Relaxed structures: P-6c2 BaTiSi3O9(0001) on F-43m GaAs(111)B

4 cells of BaTiSi3O9(0001) on 12 of GaAs(111)B, with [2-1-10] along [1-21]; the film is strained by +4.4% and +4.4% in the plane and −3.2% along its normal. The learned potential PET-MAD placed the film on the substrate, for up to three pairs of terminations. DFT then relaxed up to 6 Å on each side of the interface, with the rest of the substrate held and the rest of the film rigid, and the same atoms of each slab alone.

The interface (84 As, 16 Ba, 84 Ga, 144 O, 48 Si and 16 Ti atoms), relaxed in r2SCAN+rVV10:
392
Lattice="0 13.8389 0 -11.9848 -6.9194 0 0 0 56" pbc="T T F"
As -5.998 -1.158 6.874
As -9.993 5.761 6.874
As -2.003 5.761 6.874
Ga -5.998 -3.215 8.432
Ga -7.777 -0.126 8.441
Ga -4.218 -0.129 8.443
Ga -9.993 3.705 8.432
Ga -2.003 3.704 8.432
Ga -11.772 6.794 8.441
Ga -8.213 6.79 8.443
Ga -3.782 6.794 8.441
Ga -0.223 6.79 8.443
As -9.995 1.148 8.961
As -2.006 1.148 8.961
As -6 8.068 8.961
Ga -9.991 -3.457 9.316
Ga -5.996 3.463 9.316
Ga -2.001 10.382 9.316
As -7.968 -2.295 9.584
As -4.025 -2.3 9.581
As -5.996 1.129 9.581
As -11.963 4.624 9.584
As -8.02 4.619 9.581
As -3.973 4.624 9.584
As -0.03 4.619 9.581
As -9.991 8.049 9.581
As -2.001 8.049 9.581
Ga -9.988 1.155 11.678
Ga -1.998 1.155 11.678
Ga -5.993 8.075 11.678
Ga -9.988 -5.753 12.002
Ga -11.974 -2.313 12.002
Ga -8 -2.313 12.005
Ga -5.993 1.166 12.002
Ga -7.979 4.606 12.002
Ga -4.005 4.607 12.005
Ga -1.998 8.085 12.002
Ga -3.984 11.526 12.002
Ga -0.01 11.526 12.005
As -7.99 -4.613 12.737
As -9.987 -1.153 12.737
As -5.992 -1.153 12.737
As -1.997 -1.153 12.737
As -7.99 2.307 12.737
As -3.995 2.306 12.737
As 0 2.307 12.737
As -9.987 5.766 12.737
As -5.992 5.766 12.737
As -1.997 5.766 12.737
As -3.995 9.226 12.737
As 0 9.226 12.737
Ga -7.99 -4.613 15.183
Ga -9.987 -1.153 15.183
Ga -5.992 -1.153 15.183
Ga -1.997 -1.153 15.183
Ga -7.99 2.307 15.183
Ga -3.995 2.306 15.183
Ga 0 2.306 15.183
Ga -9.987 5.766 15.183
Ga -5.992 5.766 15.183
Ga -1.997 5.766 15.183
Ga -3.995 9.226 15.183
Ga 0 9.226 15.183
As -9.987 -3.46 15.998
As -5.992 -3.46 15.998
As -7.99 0 15.998
As -3.995 0 15.998
As 0 0 15.998
As -9.987 3.46 15.998
As -5.992 3.46 15.998
As -1.997 3.46 15.998
As -7.99 6.919 15.998
As -3.995 6.919 15.998
As 0 6.919 15.998
As -1.997 10.379 15.998
Ga -9.987 -3.46 18.445
Ga -5.992 -3.46 18.445
Ga -7.99 0 18.445
Ga -3.995 0 18.445
Ga 0 0 18.445
Ga -9.987 3.46 18.445
Ga -5.992 3.46 18.445
Ga -1.997 3.46 18.445
Ga -7.99 6.919 18.445
Ga -3.995 6.919 18.445
Ga 0 6.919 18.445
Ga -1.997 10.379 18.445
As -9.987 -5.766 19.26
As -7.99 -2.306 19.26
As -3.995 -2.306 19.26
As -9.987 1.153 19.26
As -5.992 1.153 19.26
As -1.997 1.153 19.26
As -7.99 4.613 19.26
As -3.995 4.613 19.26
As 0 4.613 19.26
As -5.992 8.073 19.26
As -1.997 8.073 19.26
As 0 11.532 19.26
Ga -9.987 -5.766 21.707
Ga -7.99 -2.306 21.707
Ga -3.995 -2.306 21.707
Ga -9.987 1.153 21.707
Ga -5.992 1.153 21.707
Ga -1.997 1.153 21.707
Ga -7.99 4.613 21.707
Ga -3.995 4.613 21.707
Ga 0 4.613 21.707
Ga -5.992 8.073 21.707
Ga -1.997 8.073 21.707
Ga 0 11.532 21.707
As -7.99 -4.613 22.522
As -9.987 -1.153 22.522
As -5.992 -1.153 22.522
As -1.997 -1.153 22.522
As -7.99 2.307 22.522
As -3.995 2.306 22.522
As 0 2.306 22.522
As -9.987 5.766 22.522
As -5.992 5.766 22.522
As -1.997 5.766 22.522
As -3.995 9.226 22.522
As 0 9.226 22.522
Ga -7.982 2.348 24.908
Ga -1.911 12.658 24.9
Ga -8.084 -4.657 25.014
Ga -9.973 -1.134 24.974
Ga -5.984 -1.094 24.978
Ga -11.969 2.238 24.995
Ga -3.995 2.328 24.984
Ga -0.087 2.299 24.986
Ga -9.933 5.715 24.967
Ga -6.048 5.712 24.985
Ga -1.991 5.684 25.011
Ga -3.993 9.25 24.962
As -6.061 -3.417 25.611
As -11.922 6.89 25.687
As -4.013 6.885 25.657
As -1.946 10.377 25.735
As -10.101 -3.419 25.826
As -3.848 -0.006 25.782
As -7.984 0.082 25.774
As -9.972 3.415 25.777
As -6.039 3.428 25.851
As -0.002 6.825 25.933
As -2.054 3.401 26.017
As -8.016 6.882 25.971
Ga -5.77 -3.112 27.98
Ga -0.385 -0.106 28.07
As -3.001 0.166 28.112
Ga -4.106 6.772 28.057
Ga -7.904 0.134 28.234
Ga -9.413 3.496 28.189
Ga -1.797 10.496 28.171
Ga -10.216 -3.282 28.311
Ga -2.958 2.706 28.347
Ga -6.787 3.423 28.292
Ga -11.858 -0.192 28.477
Ga -8.208 7.194 28.513
As -5.981 8.327 28.555
As -8.052 -2.228 28.7
As -2.025 8.002 28.704
As -11.57 4.615 28.928
As -10.456 -5.623 29.007
As -5.858 1.224 28.98
As -4.585 4.533 28.994
As -9.966 1.184 29.119
Ga -3.779 11.632 29.095
O -11.377 -2.022 29.478
O -1.888 2.471 29.8
O -8.198 5.861 29.814
O -5.535 8.854 30.218
O -8.404 -1.798 30.418
O -2.467 8.514 30.372
Si -11.402 -2.373 31.129
Si -10.725 -5.271 31.329
Si -4.548 -1.886 31.326
Si -5.612 0.9 31.332
Si -11.571 4.367 31.287
Si -4.814 5.038 31.305
Si -7.681 5.849 31.337
O -10.412 -3.657 31.387
Si -10.565 1.565 31.372
Si -1.548 2.524 31.351
O -4.549 6.66 31.428
O -6.419 4.791 31.546
Si -5.569 7.927 31.53
O -0.174 8.145 31.533
O -6.135 -2.253 31.591
O -4.445 -0.235 31.622
O -0.327 1.443 31.644
O -10.436 3.203 31.561
O -0.926 4.041 31.616
Si -1.544 9.051 31.587
O -1.063 10.609 31.558
Si -7.486 -1.351 31.668
O -7.046 0.216 31.744
O -7.081 7.329 31.724
O -11.072 -1.199 32.153
O -5.416 2.146 32.333
O -11.446 5.591 32.317
O -2.649 2.014 32.406
O -3.853 4.402 32.41
O -8.725 5.326 32.436
O -9.799 7.848 32.408
O -9.632 0.951 32.505
O -3.687 11.225 32.479
O -5.353 8.936 32.724
O -8.376 -1.724 32.931
O -2.405 8.694 32.87
Ba -1.97 -0.59 33.414
Ba -7.919 2.835 33.461
Ba -1.905 6.121 33.517
Ba -7.887 -4.267 33.588
Ti -9.891 -0.678 33.632
Ti -3.992 2.783 33.565
Ti -9.996 6.229 33.574
Ti -3.894 9.712 33.705
O -10.086 -2.312 34.628
O -11.382 0.168 34.63
O -4.03 1.148 34.622
O -5.403 3.647 34.623
O -2.545 3.59 34.639
O -10.036 4.606 34.623
O -8.546 7.025 34.638
O -11.4 7.105 34.621
O -8.554 0.212 34.691
O -3.933 8.047 34.712
O -5.375 10.551 34.663
O -2.538 10.631 34.694
Si -11.546 -5.846 35.972
O -10.505 -4.558 35.969
Si -10.706 -2.907 35.973
Si -5.554 -2.386 35.972
O -7.083 -1.736 35.975
O -4.513 -1.098 35.969
Si -7.679 -0.191 35.971
Si -4.714 0.552 35.973
O -6.351 0.81 35.975
Si -11.546 1.073 35.972
O -1.09 1.724 35.975
O -10.505 2.362 35.969
Si -1.687 3.268 35.971
Si -10.706 4.012 35.973
O -0.358 4.269 35.975
Si -5.554 4.533 35.972
O -7.083 5.184 35.975
O -4.513 5.821 35.969
Si -7.679 6.728 35.971
Si -4.714 7.472 35.973
O -6.351 7.729 35.975
O -1.09 8.643 35.975
Si -1.687 10.188 35.971
O -0.358 11.189 35.975
O -9.957 -2.342 37.285
O -11.424 0.14 37.282
O -8.547 0.175 37.281
O -3.965 1.117 37.285
O -5.432 3.6 37.282
O -2.555 3.635 37.281
O -9.957 4.577 37.285
O -11.424 7.059 37.282
O -8.547 7.094 37.281
O -3.965 8.037 37.285
O -5.432 10.519 37.282
O -2.555 10.554 37.281
Ba -7.982 -4.137 38.344
Ti -9.975 -0.675 38.338
Ba -1.99 -0.677 38.344
Ba -7.982 2.782 38.344
Ti -3.983 2.785 38.338
Ti -9.975 6.245 38.338
Ba -1.99 6.242 38.344
Ti -3.983 9.704 38.338
O -11.424 -1.49 39.394
O -8.55 -1.523 39.396
O -9.956 0.985 39.396
O -2.557 1.937 39.396
O -5.431 1.969 39.394
O -3.963 4.445 39.396
O -11.424 5.429 39.394
O -8.55 5.397 39.396
O -9.956 7.905 39.396
O -5.431 8.889 39.394
O -2.557 8.856 39.396
O -3.963 11.365 39.396
Si -10.709 -5.366 40.706
O -10.502 -3.713 40.704
Si -11.542 -2.424 40.706
O -6.353 -2.162 40.705
Si -4.717 -1.907 40.706
Si -7.681 -1.157 40.707
O -4.509 -0.254 40.704
O -7.086 0.389 40.705
Si -5.55 1.036 40.706
O -0.36 1.298 40.705
Si -10.709 1.553 40.706
Si -1.688 2.303 40.707
O -10.502 3.206 40.704
O -1.093 3.849 40.705
Si -11.542 4.495 40.706
O -6.353 4.757 40.705
Si -4.717 5.013 40.706
Si -7.681 5.762 40.707
O -4.509 6.666 40.704
O -7.086 7.308 40.705
Si -5.55 7.955 40.706
O -0.36 8.217 40.705
Si -1.688 9.222 40.707
O -1.093 10.768 40.705
O -11.426 -1.489 42.017
O -8.551 -1.525 42.015
O -9.954 0.986 42.016
O -2.559 1.935 42.015
O -5.434 1.971 42.017
O -3.961 4.445 42.016
O -11.426 5.43 42.017
O -8.551 5.395 42.015
O -9.954 7.905 42.016
O -5.434 8.89 42.017
O -2.559 8.854 42.015
O -3.961 11.365 42.016
Ba -7.984 -4.135 43.07
Ti -9.978 -0.675 43.075
Ba -1.992 -0.676 43.07
Ba -7.984 2.784 43.07
Ti -3.985 2.785 43.075
Ti -9.978 6.245 43.075
Ba -1.992 6.244 43.07
Ti -3.985 9.704 43.075
O -8.534 0.242 44.146
O -5.471 3.521 44.101
O -2.618 3.718 44.079
O -11.463 6.981 44.101
O -8.61 7.178 44.079
O -2.541 10.621 44.146
O -9.904 -2.272 44.196
O -11.363 0.104 44.202
O -3.926 1.203 44.241
O -9.919 4.663 44.241
O -3.912 8.107 44.196
O -5.371 10.483 44.202
O -1.13 1.728 45.158
O -7.122 5.188 45.158
Si -11.602 -5.814 45.302
O -10.518 -4.572 45.251
O -7.056 -1.705 45.29
Si -1.738 3.249 45.348
O -0.396 4.255 45.283
Si -5.61 4.565 45.302
O -4.526 5.807 45.251
Si -7.731 6.709 45.348
O -6.388 7.715 45.283
O -1.064 8.675 45.29
Si -10.773 -2.948 45.367
Si -5.541 -2.331 45.434
O -4.484 -1.068 45.411
Si -7.615 -0.169 45.397
Si -11.534 1.129 45.434
O -10.476 2.392 45.411
Si -4.781 7.431 45.367
Si -1.622 10.21 45.397
Si -4.66 0.59 45.548
O -6.313 0.847 45.488
Si -10.653 4.05 45.548
O -0.32 11.226 45.488
O -11.553 -6.552 46.725
O -2.508 3.483 46.713
O -5.56 3.827 46.725
O -8.5 6.943 46.713
O -5.458 -3.126 46.843
O -10.189 -2.53 46.829
O -8.421 0.066 46.794
O -11.45 0.334 46.843
O -4.197 7.849 46.829
O -2.429 10.445 46.794
O -3.978 1.053 46.929
O -9.971 4.512 46.929
Ti -10.021 -0.736 47.466
Ti -4.029 9.644 47.466
Ba -1.844 -0.791 47.619
Ba -7.836 2.668 47.619
Ba -8.517 -4.696 47.879
Ti -4.432 2.811 47.919
Ba -2.524 5.683 47.879
Ti -10.424 6.271 47.919
O -5.812 2.179 48.768
O -11.805 5.639 48.768
O -3.696 3.979 49.013
O -9.689 7.439 49.013
O -10.009 -0.762 49.102
O -4.017 9.617 49.102

The strained slab of P-6c2 BaTiSi3O9(0001) alone (16 Ba, 144 O, 48 Si and 16 Ti atoms), relaxed in r2SCAN+rVV10:
224
Lattice="0 13.8389 0 -11.9848 -6.9194 0 0 0 33.6" pbc="T T F"
O -8.158 -1.685 7.181
O -2.899 2.608 7.171
O -8.891 6.068 7.171
O -2.165 8.694 7.181
O -11.25 -0.463 7.886
O -5.258 9.917 7.886
O -4.838 -0.89 8.285
O -10.831 2.569 8.285
Si -1.938 2.892 8.325
Si -7.93 6.351 8.325
O -10.689 -3.219 8.387
O -1.195 4.419 8.413
O -4.696 7.16 8.387
O -7.187 7.879 8.413
O -0.57 1.834 8.529
O -6.562 5.293 8.529
Si -11.677 -1.89 8.616
Si -7.873 -1.417 8.649
Si -5.684 8.49 8.616
Si -1.881 8.962 8.649
Si -5.155 -2.531 8.782
Si -11.147 0.929 8.782
Si -11.065 -4.697 8.871
O -7.21 0.177 8.95
Si -5.634 0.368 8.876
Si -11.627 3.828 8.876
Si -5.073 5.682 8.871
O -1.218 10.556 8.949
O -6.64 -2.319 9.398
O -0.647 8.06 9.398
O -5.215 1.647 9.66
O -11.208 5.107 9.66
O -10.131 -5.531 9.787
O -2.62 2.523 9.811
O -4.138 4.848 9.787
O -8.613 5.982 9.811
O -8.934 -1.641 9.862
O -9.979 0.816 9.876
O -2.942 8.739 9.862
O -3.987 11.196 9.876
O -11.614 -1.503 10.185
O -5.621 8.876 10.185
Ba -1.939 -1.102 10.699
Ba -7.932 2.357 10.699
Ba -8.019 -4.098 10.993
Ti -3.917 2.754 11.027
Ti -9.909 6.214 11.027
Ba -2.027 6.281 10.993
Ti -10.039 -0.786 11.07
Ti -4.047 9.593 11.07
O -8.51 0.12 12.037
O -4.006 1.123 12.032
O -5.417 3.619 12.015
O -9.999 4.583 12.032
O -11.409 7.079 12.015
O -2.517 10.499 12.037
O -9.934 -2.391 12.106
O -11.414 0.132 12.098
O -2.61 3.617 12.111
O -8.602 7.077 12.111
O -3.941 7.989 12.106
O -5.422 10.511 12.098
Si -11.553 -5.87 13.386
O -10.512 -4.582 13.383
Si -10.713 -2.931 13.387
Si -5.561 -2.41 13.386
O -7.09 -1.76 13.388
O -4.52 -1.122 13.383
Si -7.686 -0.215 13.385
Si -4.721 0.529 13.387
O -6.357 0.786 13.388
Si -11.553 1.05 13.386
O -1.097 1.7 13.388
O -10.512 2.338 13.383
Si -1.694 3.245 13.385
Si -10.713 3.988 13.387
O -0.365 4.246 13.388
Si -5.561 4.509 13.386
O -7.09 5.16 13.388
O -4.52 5.798 13.383
Si -7.686 6.704 13.385
Si -4.721 7.448 13.387
O -6.357 7.705 13.388
O -1.097 8.62 13.388
Si -1.694 10.164 13.385
O -0.365 11.165 13.388
O -9.964 -2.366 14.698
O -11.431 0.116 14.696
O -8.554 0.151 14.694
O -3.972 1.094 14.698
O -5.439 3.576 14.696
O -2.562 3.611 14.694
O -9.964 4.553 14.698
O -11.431 7.036 14.696
O -8.554 7.071 14.694
O -3.972 8.013 14.698
O -5.439 10.495 14.696
O -2.562 10.53 14.694
Ba -7.989 -4.161 15.758
Ti -9.982 -0.699 15.751
Ba -1.997 -0.701 15.758
Ba -7.989 2.758 15.758
Ti -3.99 2.761 15.751
Ti -9.982 6.221 15.751
Ba -1.997 6.218 15.758
Ti -3.99 9.681 15.751
O -11.431 -1.514 16.808
O -8.556 -1.547 16.809
O -9.962 0.962 16.809
O -5.438 1.945 16.808
O -2.564 1.913 16.809
O -3.97 4.421 16.809
O -11.431 5.405 16.808
O -8.556 5.373 16.809
O -9.962 7.881 16.809
O -2.564 8.833 16.809
O -5.438 8.865 16.808
O -3.97 11.341 16.809
Si -10.716 -5.39 18.12
O -10.509 -3.737 18.117
Si -11.549 -2.448 18.12
O -6.36 -2.186 18.118
Si -4.724 -1.93 18.12
Si -7.688 -1.181 18.12
O -4.516 -0.278 18.117
O -7.093 0.365 18.118
Si -5.557 1.012 18.12
O -0.367 1.274 18.118
Si -10.716 1.529 18.12
Si -1.695 2.279 18.12
O -10.509 3.182 18.117
O -1.1 3.825 18.118
Si -11.549 4.472 18.12
O -6.36 4.734 18.118
Si -4.724 4.989 18.12
Si -7.688 5.739 18.12
O -4.516 6.642 18.117
O -7.093 7.285 18.118
Si -5.557 7.931 18.12
O -0.367 8.193 18.118
Si -1.695 9.198 18.12
O -1.1 10.744 18.118
O -11.433 -1.513 19.431
O -8.558 -1.549 19.429
O -9.961 0.962 19.429
O -5.441 1.947 19.431
O -2.566 1.911 19.429
O -3.968 4.421 19.429
O -11.433 5.407 19.431
O -8.558 5.371 19.429
O -9.961 7.881 19.429
O -2.566 8.831 19.429
O -5.441 8.866 19.431
O -3.968 11.341 19.429
Ba -7.991 -4.159 20.484
Ti -9.985 -0.699 20.488
Ba -1.999 -0.699 20.484
Ba -7.991 2.76 20.484
Ti -3.992 2.761 20.488
Ti -9.985 6.221 20.488
Ba -1.999 6.22 20.484
Ti -3.992 9.681 20.488
O -5.478 3.497 21.515
O -2.625 3.694 21.493
O -11.47 6.957 21.515
O -8.617 7.154 21.493
O -9.911 -2.296 21.61
O -11.37 0.08 21.616
O -8.541 0.218 21.559
O -3.918 8.084 21.61
O -5.378 10.459 21.616
O -2.548 10.597 21.559
O -3.933 1.179 21.654
O -9.926 4.639 21.654
O -1.137 1.704 22.571
O -7.129 5.164 22.571
Si -11.609 -5.838 22.716
O -10.525 -4.596 22.664
O -7.063 -1.728 22.703
O -0.402 4.231 22.697
Si -5.616 4.541 22.716
O -4.532 5.783 22.664
O -6.395 7.691 22.697
O -1.071 8.651 22.703
Si -10.78 -2.972 22.78
Si -5.548 -2.355 22.847
O -4.491 -1.092 22.825
Si -7.622 -0.193 22.81
Si -11.541 1.105 22.847
O -10.483 2.368 22.825
Si -1.745 3.225 22.762
Si -7.738 6.685 22.762
Si -4.788 7.408 22.78
Si -1.629 10.186 22.81
O -6.32 0.823 22.902
O -0.327 11.202 22.902
Si -4.667 0.566 22.962
Si -10.659 4.026 22.962
O -11.56 -6.576 24.139
O -2.515 3.459 24.127
O -5.567 3.804 24.139
O -8.507 6.919 24.127
O -10.196 -2.554 24.243
O -8.428 0.042 24.208
O -4.204 7.825 24.243
O -2.436 10.422 24.208
O -5.464 -3.15 24.256
O -11.457 0.31 24.256
O -3.985 1.029 24.342
O -9.978 4.489 24.342
Ti -10.028 -0.759 24.879
Ti -4.036 9.62 24.879
Ba -1.851 -0.815 25.032
Ba -7.843 2.645 25.032
Ba -8.523 -4.72 25.292
Ti -4.439 2.787 25.333
Ba -2.531 5.659 25.292
Ti -10.431 6.247 25.333
O -5.819 2.155 26.181
O -11.812 5.615 26.181
O -3.703 3.956 26.427
O -9.695 7.415 26.427
O -10.016 -0.786 26.515
O -4.024 9.594 26.515
